Relaxed structures: V(110) on Ti2N(110) (anti-rutile structure)

The metal film is strained to fit the substrate, and the learned potential PET-MAD placed it. DFT then relaxed the substrate's upper half and the film's two nearest planes, with the rest of the film rigid.

The strained film alone (52 V atoms), relaxed in r2SCAN+rVV10:
52
Lattice="-6.9649 3.0186 0 -6.9649 -9.0557 0 0 0 28.519" pbc="T T F"
V -7.024 -8.837 15.624
V -6.788 -5.109 16.723
V -3.118 -3.251 16.714
V -5.735 -2.897 16.744
V -8.356 -2.613 16.741
V -10.98 -2.247 16.717
V -7.313 -0.399 16.729
V -12.326 -4.501 16.819
V -1.791 -0.993 16.842
V -8.146 -7.311 16.878
V -9.5 -4.864 16.889
V -4.626 -0.653 16.872
V -5.95 1.83 16.88
V -7.053 -8.776 18.619
V -11.288 -6.003 18.657
V -4.911 -4.129 18.74
V -7.584 -3.884 18.718
V -10.265 -3.65 18.714
V -3.832 -1.842 18.712
V -6.512 -1.61 18.723
V -9.184 -1.37 18.74
V -2.813 0.529 18.657
V -8.092 0.925 18.749
V -6 -6.422 18.755
V -8.641 -6.158 18.8
V -5.452 0.668 18.783
V -7.85 -7.508 20.782
V -10.529 -7.276 20.782
V -6.779 -5.186 20.782
V -9.457 -4.954 20.782
V -12.136 -4.722 20.782
V -3.028 -3.096 20.782
V -5.707 -2.864 20.782
V -8.386 -2.632 20.782
V -11.065 -2.4 20.782
V -1.957 -0.774 20.782
V -4.636 -0.542 20.782
V -7.314 -0.31 20.782
V -6.243 2.012 20.782
V -7.046 -8.785 22.887
V -5.975 -6.463 22.887
V -8.654 -6.231 22.887
V -11.333 -5.999 22.887
V -4.903 -4.141 22.887
V -7.582 -3.909 22.887
V -10.261 -3.677 22.887
V -3.832 -1.819 22.887
V -6.511 -1.587 22.887
V -9.189 -1.355 22.887
V -2.76 0.503 22.887
V -5.439 0.735 22.887
V -8.118 0.967 22.887

The substrate's slab alone (24 N and 48 Ti atoms), relaxed in r2SCAN+rVV10:
72
Lattice="-6.9649 3.0186 0 -6.9649 -9.0557 0 0 0 28.519" pbc="T T F"
Ti -10.447 -6.04 5.5
Ti -10.447 -3.021 5.5
Ti -3.482 -3.021 5.5
Ti -3.482 -0.002 5.5
N -6.966 -6.039 6.722
N -6.966 -3.02 6.722
N -6.966 -0.002 6.722
N -0.001 -0.002 6.722
Ti -8.343 -7.548 6.791
Ti -12.555 -4.53 6.793
N -10.449 -4.53 6.791
Ti -8.343 -4.529 6.791
Ti -5.59 -4.53 6.793
N -3.484 -4.53 6.791
Ti -8.343 -1.511 6.791
Ti -5.59 -1.511 6.793
N -3.484 -1.511 6.791
Ti -1.378 -1.511 6.791
Ti -5.59 1.507 6.793
N -3.484 1.507 6.791
Ti -10.448 -6.038 8.202
Ti -10.448 -3.02 8.202
Ti -3.483 -3.02 8.202
Ti -3.483 -0.001 8.202
Ti -6.966 -6.037 8.864
Ti -6.966 -3.019 8.864
Ti -6.966 0 8.864
Ti -0.001 0 8.864
Ti -9.032 -7.546 10.272
N -6.965 -7.546 10.272
N -10.447 -6.037 10.272
Ti -11.863 -4.528 10.272
Ti -9.032 -4.528 10.272
N -6.965 -4.528 10.272
Ti -4.898 -4.528 10.272
N -10.447 -3.019 10.272
N -3.482 -3.019 10.272
Ti -9.032 -1.509 10.272
N -6.965 -1.509 10.272
Ti -4.898 -1.509 10.272
Ti -2.067 -1.509 10.272
N -3.482 0 10.272
N -6.965 1.509 10.272
Ti -4.898 1.509 10.272
Ti -6.965 -6.037 11.679
Ti -6.965 -3.019 11.679
Ti -6.965 0 11.679
Ti 0 0 11.679
Ti -10.448 -6.038 12.34
Ti -10.448 -3.02 12.34
Ti -3.483 -3.02 12.34
Ti -3.483 -0.001 12.34
N -10.447 -4.53 13.75
N -10.447 -1.511 13.75
N -3.482 -1.511 13.75
N -3.482 1.507 13.75
Ti -8.342 -7.548 13.752
N -6.965 -6.039 13.821
Ti -12.553 -4.53 13.752
Ti -8.342 -4.529 13.752
Ti -5.588 -4.53 13.752
N -6.965 -3.02 13.821
Ti -8.342 -1.511 13.752
Ti -5.588 -1.511 13.752
Ti -1.377 -1.511 13.752
N -6.965 -0.002 13.821
Ti -5.588 1.507 13.752
N -6.965 3.017 13.821
Ti -10.447 -6.039 15.042
Ti -10.447 -3.021 15.042
Ti -3.483 -3.021 15.042
Ti -3.483 -0.002 15.042

The strained film alone (52 V atoms), relaxed in r2SCAN+rVV10:
52
Lattice="-6.9649 3.0186 0 -6.9649 -9.0557 0 0 0 28.519" pbc="T T F"
V -5.86 -7.555 17.565
V -8.538 -7.323 17.565
V -11.217 -7.091 17.565
V -4.788 -5.233 17.565
V -7.467 -5.001 17.565
V -10.146 -4.769 17.565
V -3.717 -2.912 17.565
V -6.395 -2.679 17.565
V -9.074 -2.447 17.565
V -2.645 -0.59 17.565
V -5.324 -0.357 17.565
V -8.003 -0.125 17.565
V -6.931 2.197 17.565
V -7.735 -8.599 19.49
V -6.664 -6.277 19.49
V -9.343 -6.045 19.49
V -12.022 -5.813 19.49
V -5.592 -3.955 19.49
V -8.271 -3.723 19.49
V -10.95 -3.491 19.49
V -1.842 -1.865 19.49
V -4.521 -1.633 19.49
V -7.2 -1.401 19.49
V -9.878 -1.169 19.49
V -3.449 0.689 19.49
V -6.128 0.921 19.49
V -5.86 -7.552 21.535
V -8.539 -7.32 21.535
V -11.218 -7.088 21.535
V -4.789 -5.23 21.535
V -7.468 -4.998 21.535
V -10.146 -4.766 21.535
V -3.717 -2.908 21.535
V -6.396 -2.676 21.535
V -9.075 -2.444 21.535
V -2.646 -0.586 21.535
V -5.325 -0.354 21.535
V -8.003 -0.122 21.535
V -6.932 2.2 21.535
V -7.736 -8.597 23.639
V -6.664 -6.275 23.639
V -9.343 -6.043 23.639
V -12.022 -5.811 23.639
V -5.593 -3.953 23.639
V -8.271 -3.721 23.639
V -10.95 -3.489 23.639
V -1.842 -1.863 23.639
V -4.521 -1.631 23.639
V -7.2 -1.399 23.639
V -9.879 -1.167 23.639
V -3.449 0.691 23.639
V -6.128 0.923 23.639
